Relaxed surfaces of Y2ThIr9 (R-3m)

Miller indices refer to the conventional cell with roughly a = 5.3 Å, c = 26.4 Å. A slab's termination, or an adsorbate's site, needn't be the most stable one. Unless it was free, the lattice is the bulk crystal's, which may come from another functional.

A (10-11) slab with OH added as an adsorbate (1 H, 36 Ir, 1 O, 4 Th and 8 Y atoms), relaxed in RPBE with the first 25 atoms held:
50
Lattice="9.3643 0 0 3.0658 10.2682 0 0 0 24.7615" pbc="T T F"
Ir 7.987 3.057 7.017
Ir 9.727 8.502 7.01
Th 0.044 0.023 7.06
Y 5.756 1.11 7.271
Y 7.367 6.174 7.333
Ir 1.033 2.603 8.045
Ir 2.565 7.554 8.229
Ir 2.757 0.618 8.488
Ir 5.147 8.203 8.48
Ir 3.562 3.082 8.566
Ir 4.43 5.728 8.572
Ir 7.713 8.954 8.596
Ir 6.17 3.702 8.806
Ir 8.754 4.384 9.239
Ir 9.471 6.973 9.242
Ir 8.131 1.787 9.295
Ir 1.969 5.086 9.319
Ir 10.297 9.504 9.346
Ir 3.539 10.015 9.738
Y 5.037 1.297 10.491
Y 6.566 6.423 10.523
Ir 5.959 9.397 10.687
Ir 4.224 4.333 10.796
Th 1.57 2.459 11.046
Th 3.029 7.351 11.216
Ir 9.744 5.472 11.463
Ir 8.044 0.401 11.578
Y 7.402 3.38 11.738
Y 8.934 8.513 11.77
Ir 4.179 10.104 12.612
Ir 3.716 0.283 12.898
Ir 4.515 2.824 13.009
Ir 2.645 4.71 12.983
Ir 5.232 5.414 13.004
Ir 5.825 8.024 12.962
Ir 7.797 6.098 13.451
Ir 6.27 0.853 13.692
Ir 9.537 4.071 13.685
Ir 10.4 6.726 13.688
Ir 8.803 1.608 13.782
Ir 11.219 9.183 13.762
Ir 2.032 2.218 13.964
Ir 3.56 7.161 14.153
Y 6.597 3.639 14.938
Y 8.182 8.692 14.981
Ir 4.242 1.337 15.225
Ir 5.963 6.733 15.229
Th 4.427 9.776 15.473
O 3.833 10.02 17.517
H 3.499 10.15 18.415

A (0001) slab (9 Ir, 1 Th and 2 Y atoms), relaxed in RPBE with the first 6 atoms held:
12
Lattice="5.3581 0 0 -2.679 4.6402 0 0 0 23.7586" pbc="T T F"
Ir 0 1.543 10.043
Ir -1.343 3.869 10.043
Ir 1.343 3.869 10.043
Ir 0 0 12.24
Th 2.679 1.547 12.229
Ir 0 3.093 12.218
Ir 0 0 7.907
Y 2.679 1.547 8.496
Ir 0 1.548 14.397
Ir -1.338 3.866 14.397
Ir 1.338 3.866 14.397
Y 2.679 1.547 15.742

A (0001) slab with CO added as an adsorbate (1 C, 9 Ir, 1 O, 1 Th and 2 Y atoms), relaxed in RPBE with the first 7 atoms held:
14
Lattice="5.3581 0 0 -2.679 4.6402 0 0 0 23.7586" pbc="T T F"
Y 2.679 1.547 6.767
Ir 0 1.548 8.111
Ir -1.338 3.866 8.111
Ir 1.338 3.866 8.111
Ir 0 0 10.268
Th 2.679 1.547 10.279
Ir 0 3.093 10.29
Ir 0.009 1.542 12.459
Ir -1.334 3.861 12.457
Ir 1.347 3.858 12.458
Y 2.685 1.541 14.139
Ir -2.67 4.633 14.671
C -2.668 4.636 16.532
O 0.01 0.001 17.704

A (01-15) slab with OH added as an adsorbate (1 H, 54 Ir, 1 O, 6 Th and 12 Y atoms), relaxed in RPBE with the first 49 atoms held:
74
Lattice="10.7161 0 0 2.679 11.7444 0 0 0 26.0964" pbc="T T F"
Ir 6.672 8.641 6.952
Ir 9.397 8.624 6.977
Th 2.665 11.414 6.959
Ir 4.049 8.688 7.066
Ir 12.023 8.669 7.085
Y 5.421 6.014 7.585
Y 10.646 6.02 7.599
Ir 5.438 10.865 7.656
Ir 10.632 10.858 7.669
Ir 2.584 1.724 8.164
Ir 8.13 1.757 8.189
Ir 8 4.243 8.328
Ir 2.734 4.195 8.353
Ir 2.705 7.062 8.625
Ir 8.012 7.194 8.691
Ir 8.032 9.916 8.783
Y 5.358 2.752 8.988
Y 10.718 2.766 9.103
Ir 2.679 9.624 9.13
Ir 1.341 0.061 9.783
Ir 9.373 0.065 9.784
Ir 3.992 0.181 9.776
Ir 6.719 0.178 9.777
Th 5.451 8.787 9.95
Th 10.617 8.781 9.97
Ir 1.33 5.493 10.238
Ir 9.373 5.513 10.244
Ir 4.032 5.466 10.278
Ir 6.682 5.489 10.266
Y 2.693 2.838 11.099
Y 8.023 2.859 11.085
Ir 2.669 7.51 11.412
Ir 8.039 7.513 11.429
Ir 8.027 10.287 11.478
Ir 2.689 10.308 11.645
Ir 5.358 1.289 11.798
Ir 10.716 1.289 11.798
Ir 10.706 4.014 11.951
Ir 5.368 4.035 12.118
Ir 5.356 6.809 12.167
Ir 10.726 6.812 12.185
Y 5.372 11.463 12.512
Y 10.702 11.484 12.498
Ir 6.714 8.833 13.33
Ir 9.363 8.856 13.318
Ir 4.022 8.809 13.353
Ir 12.065 8.829 13.358
Th 2.778 5.541 13.626
Th 7.944 5.535 13.646
Ir 4 2.381 13.829
Ir 6.715 2.372 13.829
Ir 1.345 2.525 13.801
Ir 9.367 2.528 13.793
Ir 10.712 4.7 14.47
Y 2.683 11.538 14.482
Ir 5.357 4.403 14.796
Y 8.041 11.543 14.829
Ir 5.393 7.124 14.91
Ir 10.663 7.262 14.976
Ir 5.227 10.076 15.243
Ir 10.86 10.115 15.227
Ir 2.558 0.833 15.402
Ir 8.17 0.86 15.422
Ir 2.747 3.468 15.928
Ir 7.962 3.452 15.945
Y 2.731 8.303 16.024
Y 7.973 8.328 16.045
Ir 9.333 5.63 16.534
Ir 1.354 5.652 16.519
Th 10.724 2.892 16.633
Ir 6.7 5.648 16.648
Ir 3.989 5.689 16.615
O 8.108 10.415 16.843
H 8.75 10.729 17.502

A (01-12) slab with H added as an adsorbate (1 H, 18 Ir, 2 Th and 4 Y atoms), relaxed in RPBE with the first 12 atoms held:
25
Lattice="5.3581 0 0 0 9.3643 0 0 0 22.9313" pbc="T T F"
Ir 0 8.26 6.633
Ir 1.404 1.221 6.714
Ir 3.954 1.221 6.714
Y 2.679 4.194 6.8
Ir 0 5.857 7.342
Ir 0 3.136 7.888
Th 2.679 7.92 7.932
Ir 0 0.367 8.789
Y 2.679 1.945 9.292
Ir 1.338 4.911 9.422
Ir 4.02 4.911 9.422
Ir 0 7.212 9.797
Ir 2.68 6.929 10.637
Ir 1.353 9.228 11.008
Ir 4.011 9.227 11.013
Y 0 2.833 11.132
Ir 2.678 4.42 11.64
Ir 2.682 1.647 12.517
Th 0.003 6.226 12.481
Ir 2.678 8.305 13.13
Y 0.004 0.574 13.618
Ir 1.273 3.554 13.704
Ir 4.081 3.554 13.702
Ir 2.683 5.833 13.861
H 2.661 7.509 14.697

A (01-12) slab with H added as an adsorbate (1 H, 18 Ir, 2 Th and 4 Y atoms), relaxed in RPBE with the first 12 atoms held:
25
Lattice="5.3581 0 0 0 9.3643 0 0 0 22.9313" pbc="T T F"
Ir 0 8.26 6.633
Ir 1.404 1.221 6.714
Ir 3.954 1.221 6.714
Y 2.679 4.194 6.8
Ir 0 5.857 7.342
Ir 0 3.136 7.888
Th 2.679 7.92 7.932
Ir 0 0.367 8.789
Y 2.679 1.945 9.292
Ir 1.338 4.911 9.422
Ir 4.02 4.911 9.422
Ir 0 7.212 9.797
Ir 2.681 6.966 10.609
Ir 1.34 9.226 11.035
Ir 4.025 9.222 11.047
Y 0.002 2.843 11.119
Ir 2.679 4.42 11.63
Ir 2.682 1.75 12.393
Th 0.007 6.24 12.478
Ir 2.669 8.333 13.187
Y 0.009 0.594 13.615
Ir 1.27 3.573 13.706
Ir 4.093 3.574 13.701
Ir 2.683 5.881 13.75
H 2.628 8.778 14.744

A (01-12) slab with H added as an adsorbate (1 H, 18 Ir, 2 Th and 4 Y atoms), relaxed in RPBE with the first 12 atoms held:
25
Lattice="5.3581 0 0 0 9.3643 0 0 0 22.9313" pbc="T T F"
Ir 0 8.26 6.633
Ir 1.404 1.221 6.714
Ir 3.954 1.221 6.714
Y 2.679 4.194 6.8
Ir 0 5.857 7.342
Ir 0 3.136 7.888
Th 2.679 7.92 7.932
Ir 0 0.367 8.789
Y 2.679 1.945 9.292
Ir 1.338 4.911 9.422
Ir 4.02 4.911 9.422
Ir 0 7.212 9.797
Ir 2.679 6.913 10.647
Ir 1.351 9.213 10.993
Ir 4.007 9.213 10.993
Y 0 2.834 11.159
Ir 2.678 4.42 11.662
Ir 2.679 1.636 12.522
Th 5.357 6.205 12.508
Ir 2.679 8.29 13.088
Y 0 0.572 13.618
Ir 1.312 3.527 13.739
Ir 4.045 3.528 13.738
Ir 2.678 5.901 13.816
H 5.357 3.646 14.96

A (01-12) slab with OH added as an adsorbate (1 H, 18 Ir, 1 O, 2 Th and 4 Y atoms), relaxed in RPBE with the first 12 atoms held:
26
Lattice="5.3581 0 0 0 9.3643 0 0 0 22.9313" pbc="T T F"
Ir 0 8.26 6.633
Ir 1.404 1.221 6.714
Ir 3.954 1.221 6.714
Y 2.679 4.194 6.8
Ir 0 5.857 7.342
Ir 0 3.136 7.888
Th 2.679 7.92 7.932
Ir 0 0.367 8.789
Y 2.679 1.945 9.292
Ir 1.338 4.911 9.422
Ir 4.02 4.911 9.422
Ir 0 7.212 9.797
Ir 2.682 6.893 10.646
Ir 1.355 9.211 10.981
Ir 4.032 9.205 11.001
Y 5.355 2.846 11.149
Ir 2.672 4.383 11.629
Ir 2.669 1.618 12.54
Th 0.005 6.348 12.643
Ir 2.679 8.283 13.031
Y 5.341 0.566 13.67
Ir 1.261 3.538 13.716
Ir 4.075 3.536 13.715
Ir 2.696 5.842 13.772
O 0.067 7.908 14.593
H 0.756 7.581 15.203

A (10-11) slab with OH added as an adsorbate (1 H, 36 Ir, 1 O, 4 Th and 8 Y atoms), relaxed in RPBE with the first 29 atoms held:
50
Lattice="9.3643 0 0 3.0658 10.2682 0 0 0 24.7615" pbc="T T F"
Ir 7.987 3.057 7.017
Ir 9.727 8.502 7.01
Th 0.044 0.023 7.06
Y 5.756 1.11 7.271
Y 7.367 6.174 7.333
Ir 1.033 2.603 8.045
Ir 2.565 7.554 8.229
Ir 2.757 0.618 8.488
Ir 5.147 8.203 8.48
Ir 3.562 3.082 8.566
Ir 4.43 5.728 8.572
Ir 7.713 8.954 8.596
Ir 6.17 3.702 8.806
Ir 8.754 4.384 9.239
Ir 9.471 6.973 9.242
Ir 8.131 1.787 9.295
Ir 1.969 5.086 9.319
Ir 10.297 9.504 9.346
Ir 3.539 10.015 9.738
Y 5.037 1.297 10.491
Y 6.566 6.423 10.523
Ir 5.959 9.397 10.687
Ir 4.224 4.333 10.796
Th 1.57 2.459 11.046
Th 3.029 7.351 11.216
Ir 9.739 5.478 11.465
Ir 8.004 0.413 11.575
Y 7.397 3.387 11.738
Y 8.926 8.514 11.771
Ir 4.128 10.047 12.507
Ir 3.657 0.307 12.909
Ir 2.632 4.717 12.947
Ir 4.506 2.839 13.021
Ir 5.207 5.429 12.996
Ir 5.827 8.053 13.062
Ir 7.787 6.081 13.383
Ir 6.259 0.845 13.668
Ir 9.541 4.065 13.677
Ir 10.396 6.728 13.687
Ir 8.825 1.594 13.78
Ir 11.222 9.179 13.771
Ir 2.055 2.251 14.042
Ir 3.564 7.152 14.214
Y 6.633 3.676 15.022
Y 8.149 8.662 14.963
Ir 4.239 1.281 15.244
Th 4.522 9.779 15.196
Ir 5.951 6.618 15.263
O 6.351 5.06 16.744
H 5.953 5.2 17.614

A (10-11) slab with OH added as an adsorbate (1 H, 36 Ir, 1 O, 4 Th and 8 Y atoms), relaxed in RPBE with the first 29 atoms held:
50
Lattice="9.3643 0 0 3.0658 10.2682 0 0 0 24.7615" pbc="T T F"
Ir 7.987 3.057 7.017
Ir 9.727 8.502 7.01
Th 0.044 0.023 7.06
Y 5.756 1.11 7.271
Y 7.367 6.174 7.333
Ir 1.033 2.603 8.045
Ir 2.565 7.554 8.229
Ir 2.757 0.618 8.488
Ir 5.147 8.203 8.48
Ir 3.562 3.082 8.566
Ir 4.43 5.728 8.572
Ir 7.713 8.954 8.596
Ir 6.17 3.702 8.806
Ir 8.754 4.384 9.239
Ir 9.471 6.973 9.242
Ir 8.131 1.787 9.295
Ir 1.969 5.086 9.319
Ir 10.297 9.504 9.346
Ir 3.539 10.015 9.738
Y 5.037 1.297 10.491
Y 6.566 6.423 10.523
Ir 5.959 9.397 10.687
Ir 4.224 4.333 10.796
Th 1.57 2.459 11.046
Th 3.029 7.351 11.216
Ir 9.739 5.478 11.465
Ir 8.004 0.413 11.575
Y 7.397 3.387 11.738
Y 8.926 8.514 11.771
Ir 4.16 10.106 12.595
Ir 3.697 0.29 12.901
Ir 4.503 2.828 13.01
Ir 2.637 4.717 12.978
Ir 5.225 5.417 13.005
Ir 5.814 8.03 12.963
Ir 7.791 6.102 13.451
Ir 6.256 0.855 13.685
Ir 9.53 4.072 13.684
Ir 10.393 6.73 13.69
Ir 8.791 1.611 13.783
Ir 11.208 9.189 13.759
Ir 2.023 2.22 13.969
Ir 3.553 7.166 14.156
Y 6.59 3.638 14.936
Y 8.171 8.699 14.982
Ir 4.235 1.341 15.228
Ir 5.957 6.734 15.227
Th 4.413 9.789 15.464
O 3.847 10.022 17.519
H 3.515 10.173 18.415

A (01-15) slab with S added as an adsorbate (54 Ir, 1 S, 6 Th and 12 Y atoms), relaxed in RPBE with the first 37 atoms held:
73
Lattice="10.7161 0 0 2.679 11.7444 0 0 0 26.0964" pbc="T T F"
Ir 6.672 8.641 6.952
Ir 9.397 8.624 6.977
Th 2.665 11.414 6.959
Ir 4.049 8.688 7.066
Ir 12.023 8.669 7.085
Y 5.421 6.014 7.585
Y 10.646 6.02 7.599
Ir 5.438 10.865 7.656
Ir 10.632 10.858 7.669
Ir 2.584 1.724 8.164
Ir 8.13 1.757 8.189
Ir 8 4.243 8.328
Ir 2.734 4.195 8.353
Ir 2.705 7.062 8.625
Ir 8.012 7.194 8.691
Ir 8.032 9.916 8.783
Y 5.358 2.752 8.988
Y 10.718 2.766 9.103
Ir 2.679 9.624 9.13
Ir 1.341 0.061 9.783
Ir 9.373 0.065 9.784
Ir 3.992 0.181 9.776
Ir 6.719 0.178 9.777
Th 5.451 8.787 9.95
Th 10.617 8.781 9.97
Ir 1.33 5.493 10.238
Ir 9.373 5.513 10.244
Ir 4.032 5.466 10.278
Ir 6.682 5.489 10.266
Y 2.693 2.838 11.099
Y 8.023 2.859 11.085
Ir 2.669 7.51 11.412
Ir 8.039 7.513 11.429
Ir 8.027 10.287 11.478
Ir 2.689 10.308 11.645
Ir 5.358 1.289 11.798
Ir 10.716 1.289 11.798
Ir 10.711 4.019 11.966
Ir 5.369 4.035 12.12
Ir 5.363 6.804 12.169
Ir 10.724 6.794 12.192
Y 5.369 11.47 12.504
Y 10.703 11.489 12.499
Ir 4.018 8.805 13.339
Ir 12.056 8.833 13.338
Ir 6.702 8.854 13.294
Ir 9.373 8.86 13.287
Th 7.975 5.538 13.636
Th 2.793 5.493 13.688
Ir 6.722 2.381 13.806
Ir 1.341 2.504 13.829
Ir 9.378 2.505 13.815
Ir 3.997 2.433 13.851
Ir 10.734 4.695 14.485
Y 2.669 11.523 14.497
Y 8.04 11.581 14.598
Ir 5.402 4.437 14.784
Ir 5.38 7.147 14.896
Ir 10.701 7.29 14.998
Ir 10.654 10.107 15.246
Ir 5.396 10.045 15.269
Ir 2.592 0.775 15.385
Ir 8.138 0.841 15.436
Ir 7.908 3.465 15.928
Y 2.762 8.239 15.998
Y 7.977 8.341 15.998
Ir 2.712 3.293 16.072
Ir 9.313 5.641 16.49
Th 10.607 2.852 16.638
Ir 11.997 5.624 16.573
Ir 6.727 5.724 16.622
Ir 4.084 5.616 16.66
S 2.643 4.514 18.105

A (01-15) slab with S added as an adsorbate (54 Ir, 1 S, 6 Th and 12 Y atoms), relaxed in RPBE with the first 37 atoms held:
73
Lattice="10.7161 0 0 2.679 11.7444 0 0 0 26.0964" pbc="T T F"
Ir 6.672 8.641 6.952
Ir 9.397 8.624 6.977
Th 2.665 11.414 6.959
Ir 4.049 8.688 7.066
Ir 12.023 8.669 7.085
Y 5.421 6.014 7.585
Y 10.646 6.02 7.599
Ir 5.438 10.865 7.656
Ir 10.632 10.858 7.669
Ir 2.584 1.724 8.164
Ir 8.13 1.757 8.189
Ir 8 4.243 8.328
Ir 2.734 4.195 8.353
Ir 2.705 7.062 8.625
Ir 8.012 7.194 8.691
Ir 8.032 9.916 8.783
Y 5.358 2.752 8.988
Y 10.718 2.766 9.103
Ir 2.679 9.624 9.13
Ir 1.341 0.061 9.783
Ir 9.373 0.065 9.784
Ir 3.992 0.181 9.776
Ir 6.719 0.178 9.777
Th 5.451 8.787 9.95
Th 10.617 8.781 9.97
Ir 1.33 5.493 10.238
Ir 9.373 5.513 10.244
Ir 4.032 5.466 10.278
Ir 6.682 5.489 10.266
Y 2.693 2.838 11.099
Y 8.023 2.859 11.085
Ir 2.669 7.51 11.412
Ir 8.039 7.513 11.429
Ir 8.027 10.287 11.478
Ir 2.689 10.308 11.645
Ir 5.358 1.289 11.798
Ir 10.716 1.289 11.798
Ir 10.698 4.016 11.968
Ir 5.376 4.035 12.118
Ir 5.336 6.821 12.164
Ir 10.706 6.802 12.181
Y 5.394 11.465 12.515
Y 10.721 11.484 12.526
Ir 6.686 8.828 13.297
Ir 12.02 8.833 13.316
Ir 9.321 8.852 13.349
Ir 3.978 8.822 13.399
Th 7.954 5.534 13.621
Th 2.761 5.561 13.656
Ir 4.012 2.407 13.823
Ir 6.728 2.383 13.843
Ir 1.35 2.498 13.822
Ir 9.374 2.494 13.797
Ir 10.718 4.663 14.497
Y 2.719 11.553 14.534
Y 8.141 11.576 14.615
Ir 5.365 4.427 14.796
Ir 5.37 7.147 14.909
Ir 10.691 7.239 14.949
Ir 10.735 9.995 15.311
Ir 5.476 10.091 15.254
Ir 2.652 0.83 15.401
Ir 8.254 0.934 15.559
Ir 2.746 3.456 15.947
Ir 7.949 3.534 15.893
Y 7.973 8.302 15.996
Y 2.68 8.369 16.043
Ir 9.34 5.646 16.532
Ir 1.359 5.656 16.524
Ir 3.973 5.709 16.606
Th 10.721 2.856 16.654
Ir 6.697 5.706 16.657
S 12.001 11.08 16.955

A (01-15) slab with S added as an adsorbate (54 Ir, 1 S, 6 Th and 12 Y atoms), relaxed in RPBE with the first 37 atoms held:
73
Lattice="10.7161 0 0 2.679 11.7444 0 0 0 26.0964" pbc="T T F"
Ir 6.672 8.641 6.952
Ir 9.397 8.624 6.977
Th 2.665 11.414 6.959
Ir 4.049 8.688 7.066
Ir 12.023 8.669 7.085
Y 5.421 6.014 7.585
Y 10.646 6.02 7.599
Ir 5.438 10.865 7.656
Ir 10.632 10.858 7.669
Ir 2.584 1.724 8.164
Ir 8.13 1.757 8.189
Ir 8 4.243 8.328
Ir 2.734 4.195 8.353
Ir 2.705 7.062 8.625
Ir 8.012 7.194 8.691
Ir 8.032 9.916 8.783
Y 5.358 2.752 8.988
Y 10.718 2.766 9.103
Ir 2.679 9.624 9.13
Ir 1.341 0.061 9.783
Ir 9.373 0.065 9.784
Ir 3.992 0.181 9.776
Ir 6.719 0.178 9.777
Th 5.451 8.787 9.95
Th 10.617 8.781 9.97
Ir 1.33 5.493 10.238
Ir 9.373 5.513 10.244
Ir 4.032 5.466 10.278
Ir 6.682 5.489 10.266
Y 2.693 2.838 11.099
Y 8.023 2.859 11.085
Ir 2.669 7.51 11.412
Ir 8.039 7.513 11.429
Ir 8.027 10.287 11.478
Ir 2.689 10.308 11.645
Ir 5.358 1.289 11.798
Ir 10.716 1.289 11.798
Ir 10.712 4.042 11.982
Ir 5.366 4.032 12.117
Ir 5.356 6.805 12.162
Ir 10.73 6.795 12.196
Y 5.369 11.465 12.509
Y 10.701 11.469 12.502
Ir 4.023 8.809 13.343
Ir 6.709 8.841 13.32
Ir 9.358 8.821 13.316
Ir 12.07 8.804 13.356
Th 2.741 5.548 13.646
Th 7.989 5.549 13.662
Ir 3.993 2.389 13.806
Ir 6.734 2.386 13.796
Ir 1.34 2.534 13.839
Ir 9.384 2.548 13.834
Ir 10.72 4.727 14.505
Y 2.676 11.557 14.485
Y 8.034 11.566 14.599
Ir 5.375 4.391 14.799
Ir 5.389 7.112 14.882
Ir 10.695 7.373 15.072
Ir 10.64 10.177 15.213
Ir 5.392 10.057 15.279
Ir 2.584 0.796 15.39
Ir 8.141 0.88 15.415
Ir 2.824 3.438 15.932
Ir 7.884 3.461 15.939
Y 2.836 8.302 16.011
Y 7.893 8.311 16.03
Th 10.735 2.911 16.638
Ir 1.446 5.587 16.608
Ir 9.277 5.582 16.622
Ir 4.033 5.685 16.607
Ir 6.682 5.679 16.655
S 10.726 7.247 17.401

A (01-12) slab with S added as an adsorbate (36 Ir, 1 S, 4 Th and 8 Y atoms), relaxed in RPBE with the first 24 atoms held:
49
Lattice="-10.7161 0 0 -5.3581 -9.3643 0 0 0 22.9313" pbc="T T F"
Ir -10.716 -1.106 6.634
Ir -5.358 -1.106 6.634
Ir -14.67 -8.147 6.716
Ir -12.12 -8.147 6.716
Ir -9.312 -8.147 6.716
Ir -6.762 -8.147 6.716
Y -13.395 -5.175 6.8
Y -8.037 -5.175 6.8
Ir -10.716 -3.51 7.34
Ir -5.358 -3.51 7.34
Ir -10.716 -6.229 7.888
Ir -5.358 -6.229 7.888
Th -8.037 -1.449 7.932
Th -2.679 -1.449 7.932
Ir -10.716 -8.999 8.79
Ir -5.358 -8.999 8.79
Y -13.395 -7.422 9.294
Y -8.037 -7.422 9.294
Ir -12.054 -4.453 9.422
Ir -9.379 -4.453 9.422
Ir -6.696 -4.453 9.422
Ir -4.021 -4.453 9.422
Ir -10.716 -2.153 9.797
Ir -5.358 -2.153 9.797
Ir -8.042 -2.446 10.648
Ir -2.674 -2.45 10.632
Ir -9.341 -0.156 10.986
Ir -1.317 -0.156 11.034
Ir -6.667 -0.124 11.006
Ir -3.993 -0.142 10.982
Y -10.733 -6.534 11.128
Y -5.387 -6.56 11.152
Ir -13.438 -4.973 11.641
Ir -8.047 -4.949 11.656
Ir -13.406 -7.7 12.466
Th -10.794 -3.152 12.542
Th -5.457 -3.143 12.496
Ir -8.009 -7.774 12.576
Ir -8.017 -1.058 13.092
Ir -2.724 -1.108 13.083
Y -10.732 -8.808 13.606
Y -5.286 -8.871 13.671
Ir -9.527 -5.892 13.679
Ir -12.067 -5.817 13.731
Ir -6.719 -5.815 13.746
Ir -4.175 -5.846 13.698
Ir -2.783 -3.512 13.792
Ir -8.144 -3.617 13.949
S -9.297 -1.795 14.896

A (01-12) slab with S added as an adsorbate (36 Ir, 1 S, 4 Th and 8 Y atoms), relaxed in RPBE with the first 24 atoms held:
49
Lattice="-10.7161 0 0 -5.3581 -9.3643 0 0 0 22.9313" pbc="T T F"
Ir -10.716 -1.106 6.634
Ir -5.358 -1.106 6.634
Ir -14.67 -8.147 6.716
Ir -12.12 -8.147 6.716
Ir -9.312 -8.147 6.716
Ir -6.762 -8.147 6.716
Y -13.395 -5.175 6.8
Y -8.037 -5.175 6.8
Ir -10.716 -3.51 7.34
Ir -5.358 -3.51 7.34
Ir -10.716 -6.229 7.888
Ir -5.358 -6.229 7.888
Th -8.037 -1.449 7.932
Th -2.679 -1.449 7.932
Ir -10.716 -8.999 8.79
Ir -5.358 -8.999 8.79
Y -13.395 -7.422 9.294
Y -8.037 -7.422 9.294
Ir -12.054 -4.453 9.422
Ir -9.379 -4.453 9.422
Ir -6.696 -4.453 9.422
Ir -4.021 -4.453 9.422
Ir -10.716 -2.153 9.797
Ir -5.358 -2.153 9.797
Ir -8.037 -2.431 10.625
Ir -2.679 -2.453 10.658
Ir -4.026 -0.157 11.036
Ir -1.332 -0.157 11.036
Ir -9.384 -0.136 11.027
Ir -6.69 -0.136 11.027
Y -10.727 -6.551 11.125
Y -5.347 -6.551 11.125
Ir -13.395 -4.988 11.64
Ir -8.037 -4.972 11.639
Ir -8.037 -7.664 12.436
Th -10.713 -3.181 12.476
Th -5.361 -3.181 12.476
Ir -13.395 -7.736 12.571
Ir -8.037 -1.087 13.096
Ir -2.679 -1.028 13.129
Y -10.7 -8.79 13.633
Y -5.374 -8.79 13.633
Ir -12.004 -5.801 13.727
Ir -9.464 -5.815 13.707
Ir -6.61 -5.815 13.707
Ir -4.07 -5.801 13.727
Ir -8.037 -3.493 13.776
Ir -2.679 -3.59 14.009
S -2.679 -1.726 15.279

A (10-11) slab with S added as an adsorbate (36 Ir, 1 S, 4 Th and 8 Y atoms), relaxed in RPBE with the first 25 atoms held:
49
Lattice="9.3643 0 0 3.0658 10.2682 0 0 0 24.7615" pbc="T T F"
Ir 7.987 3.057 7.017
Ir 9.727 8.502 7.01
Th 0.044 0.023 7.06
Y 5.756 1.11 7.271
Y 7.367 6.174 7.333
Ir 1.033 2.603 8.045
Ir 2.565 7.554 8.229
Ir 2.757 0.618 8.488
Ir 5.147 8.203 8.48
Ir 3.562 3.082 8.566
Ir 4.43 5.728 8.572
Ir 7.713 8.954 8.596
Ir 6.17 3.702 8.806
Ir 8.754 4.384 9.239
Ir 9.471 6.973 9.242
Ir 8.131 1.787 9.295
Ir 1.969 5.086 9.319
Ir 10.297 9.504 9.346
Ir 3.539 10.015 9.738
Y 5.037 1.297 10.491
Y 6.566 6.423 10.523
Ir 5.959 9.397 10.687
Ir 4.224 4.333 10.796
Th 1.57 2.459 11.046
Th 3.029 7.351 11.216
Ir 9.742 5.473 11.461
Ir 8.034 0.417 11.574
Y 7.392 3.391 11.75
Y 8.932 8.523 11.79
Ir 4.163 10.109 12.577
Ir 3.722 0.275 12.929
Ir 2.631 4.719 12.931
Ir 4.498 2.838 13.007
Ir 5.83 8.029 12.974
Ir 5.193 5.403 13.086
Ir 7.798 6.113 13.423
Ir 6.275 0.895 13.691
Ir 9.538 4.09 13.693
Ir 10.407 6.737 13.673
Ir 8.811 1.621 13.779
Ir 11.21 9.205 13.765
Ir 2.024 2.225 13.995
Ir 3.56 7.209 14.185
Y 6.593 3.698 14.964
Y 8.232 8.729 15.054
Ir 4.263 1.438 15.219
Ir 6.004 6.77 15.238
Th 4.557 9.734 15.307
S 6.378 8.237 17.02

A (11-26) slab (45 Ir, 5 Th and 10 Y atoms), relaxed in r2SCAN:
60
Lattice="9.1839 0 0 3.0613 10.2324 0 0 0 26.9806" pbc="T T F"
Ir 7.585 9.379 8.167
Y 8.97 0.468 8.642
Ir 4.36 6.106 8.942
Ir 10.889 6.082 8.952
Ir 5.422 8.591 8.994
Ir 6.109 0.975 9.082
Ir 10.075 3.731 9.073
Ir 5.301 3.755 9.085
Ir 9.809 8.656 9.081
Th 7.597 6.12 9.167
Y 3.136 1.69 9.266
Ir 7.669 2.978 9.892
Ir 3.007 8.108 9.993
Y 7.591 9.298 10.969
Ir 4.604 9.918 11.084
Ir 0.76 2.213 11.19
Ir 5.405 2.245 11.235
Th 3.028 4.778 11.246
Ir 5.292 7.228 11.173
Ir 9.918 7.239 11.198
Ir 9.105 4.737 11.268
Ir 6.122 4.75 11.336
Y 7.631 0.214 11.597
Ir 3.08 1.537 12.264
Ir 7.626 6.638 12.355
Y 3.073 7.874 13.087
Ir 0.794 0.791 13.447
Ir 5.374 0.846 13.469
Ir 1.555 3.346 13.486
Ir 4.568 3.381 13.494
Th 7.653 3.363 13.49
Ir 5.329 5.936 13.534
Ir 9.932 5.881 13.512
Ir 9.184 8.48 13.49
Y 6.111 9.085 13.893
Ir 7.681 0.089 14.625
Ir 3.042 5.19 14.716
Y 7.675 6.513 15.384
Ir 9.184 1.977 15.645
Th 3.095 1.949 15.735
Ir 6.202 1.99 15.713
Ir 9.902 4.482 15.745
Ir 5.363 4.514 15.791
Ir 3.892 9.731 15.807
Ir 8.449 9.72 15.783
Ir 4.58 7.041 15.897
Y 10.777 7.661 16.012
Ir 6.177 8.851 16.988
Ir 7.637 3.749 17.088
Y 2.987 5.037 17.714
Th 7.71 0.607 17.813
Ir 5.231 2.996 17.908
Ir 10.005 2.972 17.896
Ir 9.197 5.752 17.899
Ir 8.559 8.303 17.9
Ir 1.762 0.621 18.039
Ir 4.417 0.644 18.029
Ir 3.762 8.368 17.987
Y 6.336 6.258 18.339
Ir 10.783 7.58 18.813
